Relaxed structures from a DFT study of BHCl adsorbed on Co(0001)

They can include metastable forms and reference structures, such as a clean host or a free molecule. Learned potentials proposed many of the starting structures, and made any amorphous part.

A slab (BClCo64H, net moment 102.7 μB), relaxed in rev-vdW-DF2 with the first 32 atoms held:
67
Lattice="9.913 0 0 -4.9565 8.5849 0 0 0 22.5" pbc="T T F"
Co 0 1.431 6
Co 2.478 1.431 6
Co 4.957 1.431 6
Co 7.435 1.431 6
Co -1.239 3.577 6
Co 1.239 3.577 6
Co 3.717 3.577 6
Co 6.196 3.577 6
Co -2.478 5.723 6
Co 0 5.723 6
Co 2.478 5.723 6
Co 4.957 5.723 6
Co -3.717 7.87 6
Co -1.239 7.87 6
Co 1.239 7.87 6
Co 3.717 7.87 6
Co 1.239 0.715 8.001
Co 3.717 0.715 8.001
Co 6.196 0.715 8.001
Co 8.674 0.715 8.001
Co 0 2.862 8.001
Co 2.478 2.862 8.001
Co 4.957 2.862 8.001
Co 7.435 2.862 8.001
Co -1.239 5.008 8.001
Co 1.239 5.008 8.001
Co 3.717 5.008 8.001
Co 6.196 5.008 8.001
Co -2.478 7.154 8.001
Co 0 7.154 8.001
Co 2.478 7.154 8.001
Co 4.957 7.154 8.001
Co 0.005 1.43 10.036
Co 2.485 1.426 10.038
Co 4.965 1.43 10.038
Co 7.441 1.431 10.05
Co -1.233 3.57 10.032
Co 1.245 3.572 10.044
Co 3.725 3.573 10.046
Co 6.202 3.57 10.033
Co -2.472 5.72 10.037
Co 0.005 5.718 10.04
Co 2.484 5.718 10.044
Co 4.963 5.718 10.041
Co -3.712 7.867 10.036
Co -1.231 7.867 10.036
Co 1.251 7.864 10.031
Co 3.718 7.863 10.032
Co 1.238 0.713 11.976
Co 3.728 0.713 11.977
Co 6.191 0.694 12.019
Co 8.688 0.697 12.015
Co 0.016 2.856 11.981
Co 2.483 2.853 11.982
Co 4.95 2.856 11.981
Co 7.44 2.905 12.033
Co -1.23 5.016 11.973
Co 1.242 5.008 11.982
Co 3.722 5.008 11.984
Co 6.193 5.017 11.974
Co 2.482 7.149 11.979
Co -2.473 7.157 11.974
Co 0.009 7.159 11.972
Co 4.958 7.158 11.974
B 7.45 1.601 13.439
H 7.44 3 13.587
Cl 7.464 0.984 15.089

A slab (BClCo64H, net moment 103 μB), relaxed in rev-vdW-DF2 with the first 32 atoms held:
67
Lattice="9.913 0 0 -4.9565 8.5849 0 0 0 22.5" pbc="T T F"
Co 0 1.431 6
Co 2.478 1.431 6
Co 4.957 1.431 6
Co 7.435 1.431 6
Co -1.239 3.577 6
Co 1.239 3.577 6
Co 3.717 3.577 6
Co 6.196 3.577 6
Co -2.478 5.723 6
Co 0 5.723 6
Co 2.478 5.723 6
Co 4.957 5.723 6
Co -3.717 7.87 6
Co -1.239 7.87 6
Co 1.239 7.87 6
Co 3.717 7.87 6
Co 1.239 0.715 8.001
Co 3.717 0.715 8.001
Co 6.196 0.715 8.001
Co 8.674 0.715 8.001
Co 0 2.862 8.001
Co 2.478 2.862 8.001
Co 4.957 2.862 8.001
Co 7.435 2.862 8.001
Co -1.239 5.008 8.001
Co 1.239 5.008 8.001
Co 3.717 5.008 8.001
Co 6.196 5.008 8.001
Co -2.478 7.154 8.001
Co 0 7.154 8.001
Co 2.478 7.154 8.001
Co 4.957 7.154 8.001
Co 0.008 1.43 10.036
Co 2.485 1.428 10.041
Co 4.965 1.43 10.043
Co 7.444 1.426 10.04
Co -1.231 3.574 10.037
Co 1.246 3.575 10.033
Co 3.727 3.574 10.034
Co 6.203 3.576 10.04
Co -2.468 5.72 10.034
Co 0.008 5.72 10.032
Co 2.489 5.723 10.041
Co 4.962 5.724 10.047
Co -3.712 7.865 10.028
Co -1.231 7.868 10.042
Co 1.247 7.87 10.034
Co 3.727 7.864 10.047
Co 1.248 0.723 11.972
Co 3.727 0.716 11.982
Co 6.203 0.708 11.981
Co 8.667 0.726 11.984
Co 0.006 2.86 11.974
Co 2.485 2.868 11.974
Co 4.958 2.866 11.982
Co 7.44 2.86 11.977
Co -1.233 5.006 11.973
Co 1.24 5.003 11.971
Co 3.707 5.006 12.02
Co 6.205 4.991 11.982
Co 0.014 7.15 11.976
Co 2.478 7.142 12.017
Co -2.461 7.151 11.972
Co 4.988 7.169 12.036
B 3.879 6.533 13.47
H 5.086 7.213 13.6
Cl 3.339 6.224 15.114

A slab (BClCo64H, net moment 103 μB), relaxed in rev-vdW-DF2 with the first 32 atoms held:
67
Lattice="9.913 0 0 -4.9565 8.5849 0 0 0 22.5" pbc="T T F"
Co 0 1.431 6
Co 2.478 1.431 6
Co 4.957 1.431 6
Co 7.435 1.431 6
Co -1.239 3.577 6
Co 1.239 3.577 6
Co 3.717 3.577 6
Co 6.196 3.577 6
Co -2.478 5.723 6
Co 0 5.723 6
Co 2.478 5.723 6
Co 4.957 5.723 6
Co -3.717 7.87 6
Co -1.239 7.87 6
Co 1.239 7.87 6
Co 3.717 7.87 6
Co 1.239 0.715 8.001
Co 3.717 0.715 8.001
Co 6.196 0.715 8.001
Co 8.674 0.715 8.001
Co 0 2.862 8.001
Co 2.478 2.862 8.001
Co 4.957 2.862 8.001
Co 7.435 2.862 8.001
Co -1.239 5.008 8.001
Co 1.239 5.008 8.001
Co 3.717 5.008 8.001
Co 6.196 5.008 8.001
Co -2.478 7.154 8.001
Co 0 7.154 8.001
Co 2.478 7.154 8.001
Co 4.957 7.154 8.001
Co 0.006 1.431 10.048
Co 2.489 1.427 10.034
Co 4.964 1.428 10.032
Co 7.445 1.431 10.042
Co -1.229 3.572 10.047
Co 1.245 3.572 10.028
Co 3.725 3.575 10.043
Co 6.204 3.578 10.034
Co -2.469 5.719 10.041
Co 0.008 5.722 10.036
Co 2.485 5.72 10.042
Co 4.965 5.722 10.043
Co -3.709 7.868 10.04
Co -1.231 7.866 10.038
Co 1.246 7.867 10.033
Co 3.727 7.867 10.034
Co 1.249 0.699 11.982
Co 3.723 0.714 11.973
Co 6.196 0.711 11.971
Co 8.663 0.714 12.022
Co 7.435 2.849 12.018
Co 0.031 2.876 12.038
Co 2.495 2.858 11.973
Co 4.97 2.858 11.976
Co -1.246 5.018 11.984
Co 1.248 5.015 11.973
Co 3.727 5.009 11.983
Co 6.203 5.001 11.982
Co -2.473 7.153 11.978
Co 0.006 7.152 11.974
Co 2.485 7.161 11.974
Co 4.958 7.158 11.982
B -1.081 2.245 13.474
H 0.133 2.918 13.602
Cl 8.294 1.945 15.121

A slab (BClCo64H, net moment 102.7 μB), relaxed in rev-vdW-DF2 with the first 32 atoms held:
67
Lattice="9.913 0 0 -4.9565 8.5849 0 0 0 22.5" pbc="T T F"
Co 0 1.431 6
Co 2.478 1.431 6
Co 4.957 1.431 6
Co 7.435 1.431 6
Co -1.239 3.577 6
Co 1.239 3.577 6
Co 3.717 3.577 6
Co 6.196 3.577 6
Co -2.478 5.723 6
Co 0 5.723 6
Co 2.478 5.723 6
Co 4.957 5.723 6
Co -3.717 7.87 6
Co -1.239 7.87 6
Co 1.239 7.87 6
Co 3.717 7.87 6
Co 1.239 0.715 8.001
Co 3.717 0.715 8.001
Co 6.196 0.715 8.001
Co 8.674 0.715 8.001
Co 0 2.862 8.001
Co 2.478 2.862 8.001
Co 4.957 2.862 8.001
Co 7.435 2.862 8.001
Co -1.239 5.008 8.001
Co 1.239 5.008 8.001
Co 3.717 5.008 8.001
Co 6.196 5.008 8.001
Co -2.478 7.154 8.001
Co 0 7.154 8.001
Co 2.478 7.154 8.001
Co 4.957 7.154 8.001
Co 0.007 1.426 10.037
Co 2.487 1.43 10.038
Co 4.962 1.43 10.05
Co 7.44 1.43 10.036
Co -1.233 3.573 10.044
Co 1.247 3.573 10.046
Co 3.724 3.57 10.032
Co 6.201 3.57 10.032
Co -2.474 5.718 10.04
Co 0.006 5.718 10.044
Co 2.485 5.718 10.041
Co 4.963 5.72 10.037
Co -3.709 7.867 10.036
Co -1.228 7.864 10.032
Co 1.24 7.863 10.031
Co 3.722 7.867 10.036
Co 1.249 0.713 11.977
Co 3.712 0.695 12.019
Co 6.209 0.697 12.015
Co 8.672 0.713 11.976
Co 0.004 2.853 11.982
Co 2.471 2.857 11.981
Co 4.961 2.905 12.032
Co 7.45 2.856 11.981
Co -1.236 5.008 11.982
Co 1.243 5.009 11.984
Co 3.714 5.017 11.974
Co 6.204 5.017 11.973
Co 0.004 7.149 11.979
Co -2.47 7.158 11.972
Co 2.479 7.159 11.974
Co 4.961 7.157 11.974
B 4.968 1.601 13.439
H 4.967 2.999 13.587
Cl 4.961 0.984 15.09
